Relaxed structures from a DFT study of Cl at the Σ5 (310)[001] symmetric tilt grain boundary in fcc Cu

They can include metastable forms and reference structures, such as a clean host or a free molecule. Learned potentials proposed many of the starting structures, and made any amorphous part.

A bicrystal and its third vector (ClCu159), relaxed in r2SCAN:
160
Lattice="7.1513 5.6536 -0.0015 -7.1513 5.6536 -0.0016 0.0002 -0.0064 23.2562" pbc="T T T"
Cu 0.896 0.902 -0.001
Cu -4.465 4.723 -0.002
Cu -0.892 4.716 0.001
Cu 2.681 4.723 -0.003
Cu -2.675 6.558 0.001
Cu 0.891 6.558 0.001
Cu 4.472 6.556 -0.002
Cu -2.676 3.135 1.146
Cu 0.892 3.135 1.145
Cu -2.682 8.794 1.143
Cu 0.899 8.794 1.143
Cu -0.892 1.404 1.557
Cu -4.466 7.062 1.551
Cu -0.892 7.068 1.561
Cu 2.682 7.062 1.552
Cu -6.254 5.364 2.092
Cu -2.676 5.36 2.095
Cu 0.892 5.36 2.093
Cu 4.471 5.364 2.092
Cu -4.464 3.701 2.694
Cu -0.892 3.699 2.701
Cu 2.68 3.701 2.692
Cu -0.892 9.363 2.684
Cu 0.898 1.958 3.28
Cu -2.681 7.615 3.276
Cu 0.897 7.615 3.276
Cu 4.47 7.612 3.28
Cu -4.464 5.935 3.808
Cu -0.892 5.934 3.82
Cu 2.68 5.936 3.809
Cu 6.26 5.939 3.812
Cu -2.679 4.239 4.382
Cu 0.895 4.239 4.38
Cu 4.468 4.246 4.367
Cu 0.899 9.9 4.365
Cu -0.892 8.205 4.935
Cu -0.892 2.539 4.961
Cu 2.687 2.542 4.954
Cu 2.681 8.196 4.954
Cu 0.905 0.843 5.52
Cu -2.68 6.492 5.513
Cu 0.897 6.492 5.513
Cu 4.463 6.497 5.52
Cu -4.465 4.804 6.072
Cu -0.892 4.791 6.082
Cu 2.681 4.805 6.07
Cu -0.892 10.478 6.052
Cu -2.692 3.098 6.649
Cu 0.908 3.099 6.647
Cu -2.674 8.774 6.618
Cu 0.89 8.773 6.619
Cu -0.892 1.414 7.216
Cu -4.459 7.058 7.221
Cu -0.892 7.062 7.178
Cu 2.675 7.058 7.223
Cu -6.241 5.381 7.773
Cu -2.686 5.355 7.78
Cu 0.902 5.355 7.778
Cu 4.457 5.381 7.773
Cu -0.892 3.644 8.328
Cu -4.478 3.701 8.339
Cu 2.694 3.701 8.336
Cu -0.892 9.399 8.284
Cu -2.682 7.653 8.83
Cu 0.897 7.653 8.832
Cu 0.924 1.948 8.923
Cu 4.443 7.601 8.924
Cu -0.891 5.815 9.42
Cu -4.408 5.958 9.54
Cu 2.624 5.958 9.542
Cu 6.26 5.968 9.467
Cu 4.475 4.352 10.036
Cu 0.893 10.004 10.035
Cu -2.689 4.215 10.086
Cu 0.906 4.216 10.085
Cu -0.891 2.49 10.484
Cu 2.725 2.521 10.482
Cu 2.641 8.175 10.483
Cl -0.902 7.808 10.619
Cu 0.98 0.973 11.599
Cu -4.508 4.696 11.642
Cu -0.891 4.685 11.646
Cu 2.724 4.696 11.641
Cu 4.389 6.627 11.6
Cu 6.26 4.971 11.658
Cu -2.818 6.431 11.895
Cu 1.036 6.431 11.894
Cu -0.891 2.448 12.788
Cu 2.697 2.507 12.8
Cu -0.89 8.236 12.809
Cu 2.671 8.16 12.8
Cu -2.68 4.203 13.212
Cu 0.898 4.203 13.211
Cu 4.492 4.264 13.222
Cu 0.877 9.918 13.221
Cu -0.891 5.927 13.748
Cu -4.478 5.922 13.765
Cu 2.696 5.922 13.767
Cu 6.26 5.926 13.833
Cu 0.9 1.936 14.36
Cu -2.672 7.592 14.354
Cu 0.889 7.592 14.354
Cu 4.468 7.59 14.36
Cu -4.473 3.675 14.944
Cu -0.891 3.662 14.932
Cu 2.691 3.675 14.943
Cu -0.891 9.324 14.953
Cu -2.675 5.347 15.477
Cu 0.893 5.347 15.476
Cu -6.245 5.355 15.501
Cu 4.463 5.355 15.501
Cu -4.46 7.047 16.041
Cu -0.891 7.038 16.043
Cu 2.678 7.047 16.042
Cu -0.891 1.396 16.064
Cu -2.682 3.092 16.619
Cu 0.9 3.091 16.618
Cu -2.679 8.742 16.623
Cu 0.897 8.742 16.623
Cu -4.464 4.791 17.191
Cu -0.891 4.786 17.181
Cu 2.682 4.791 17.189
Cu -0.891 10.443 17.187
Cu 0.9 0.83 17.746
Cu -2.678 6.479 17.735
Cu 0.895 6.479 17.735
Cu 4.469 6.484 17.746
Cu -0.891 2.53 18.308
Cu 2.686 2.529 18.304
Cu -0.891 8.181 18.299
Cu 2.683 8.182 18.304
Cu -2.678 4.227 18.884
Cu 0.896 4.227 18.883
Cu 4.472 4.229 18.884
Cu 0.897 9.882 18.883
Cu -4.464 5.922 19.442
Cu -0.891 5.918 19.439
Cu 2.682 5.922 19.444
Cu 6.26 5.92 19.441
Cu 0.898 1.945 19.981
Cu -2.677 7.598 19.975
Cu 0.894 7.598 19.975
Cu 4.471 7.599 19.981
Cu -4.469 3.687 20.564
Cu -0.891 3.686 20.568
Cu 2.687 3.687 20.563
Cu -0.891 9.34 20.557
Cu -6.254 5.348 21.164
Cu -2.68 5.347 21.165
Cu 0.897 5.347 21.164
Cu 4.472 5.348 21.164
Cu -0.891 1.394 21.701
Cu -4.463 7.049 21.701
Cu -0.891 7.05 21.698
Cu 2.681 7.049 21.703
Cu -2.681 3.124 22.114
Cu 0.899 3.124 22.113
Cu -2.676 8.776 22.111
Cu 0.894 8.776 22.111
Cu -0.891 10.368 23.247
